Relaxed point defects in Sc6Pd16Al7 (Fm-3m)

Each is one defect in a periodic cell, named by the atoms that it adds and removes. Nearby atoms may have rearranged, and its site needn't be the most stable one. Unless it was free, the lattice is the bulk crystal's, which may come from another functional.

One interstitial H atom (Al14HPd32Sc12), relaxed in r2SCAN with the lattice free:
59
Lattice="-6.1588 0 6.1588 6.1588 0 6.1588 0 12.3137 0" pbc="T T T"
Pd 1.414 4.667 1.436
Pd 1.414 7.558 1.436
Pd 1.928 1.936 1.95
Pd 1.928 10.289 1.95
Sc -0.043 12.269 2.638
Al -0.043 3.061 3.064
Al 3.037 6.113 3.059
Al -0.043 9.164 3.064
Al 3.037 12.269 3.059
Sc -0.043 6.113 3.648
Pd -2.048 4.113 4.133
Pd 1.962 4.113 4.133
Pd -2.048 8.112 4.133
Pd 1.962 8.112 4.133
Pd 4.145 1.936 4.167
Pd 4.145 10.289 4.167
Pd -1.501 1.418 4.68
Pd 1.415 1.418 4.68
Pd 4.659 4.667 4.681
Pd 4.659 7.558 4.681
Pd -1.501 10.807 4.68
Pd 1.415 10.807 4.68
Sc 6.116 2.619 6.138
Al -3.117 3.061 6.138
Al 3.031 3.061 6.138
Sc -0.043 3.63 6.138
Sc -2.532 6.113 6.138
H -0.043 6.113 6.138
Sc 2.447 6.113 6.138
Al 6.116 6.113 6.138
Sc -0.043 8.595 6.138
Al -3.117 9.164 6.138
Al 3.031 9.164 6.138
Sc 6.116 9.606 6.138
Sc -3.543 12.269 6.138
Al -0.043 12.269 6.138
Sc 3.458 12.269 6.138
Pd -1.501 1.418 7.596
Pd 1.415 1.418 7.596
Pd 4.659 4.667 7.595
Pd 4.659 7.558 7.595
Pd -1.501 10.807 7.596
Pd 1.415 10.807 7.596
Pd 4.145 1.936 8.109
Pd -2.048 4.113 8.143
Pd 1.962 4.113 8.143
Pd -2.048 8.112 8.143
Pd 1.962 8.112 8.143
Pd 4.145 10.289 8.109
Sc -0.043 6.113 8.628
Al -0.043 3.061 9.212
Al 3.037 6.113 9.217
Al -0.043 9.164 9.212
Al 3.037 12.269 9.217
Sc -0.043 12.269 9.638
Pd 1.928 1.936 10.326
Pd 1.928 10.289 10.326
Pd 1.414 4.667 10.84
Pd 1.414 7.558 10.84
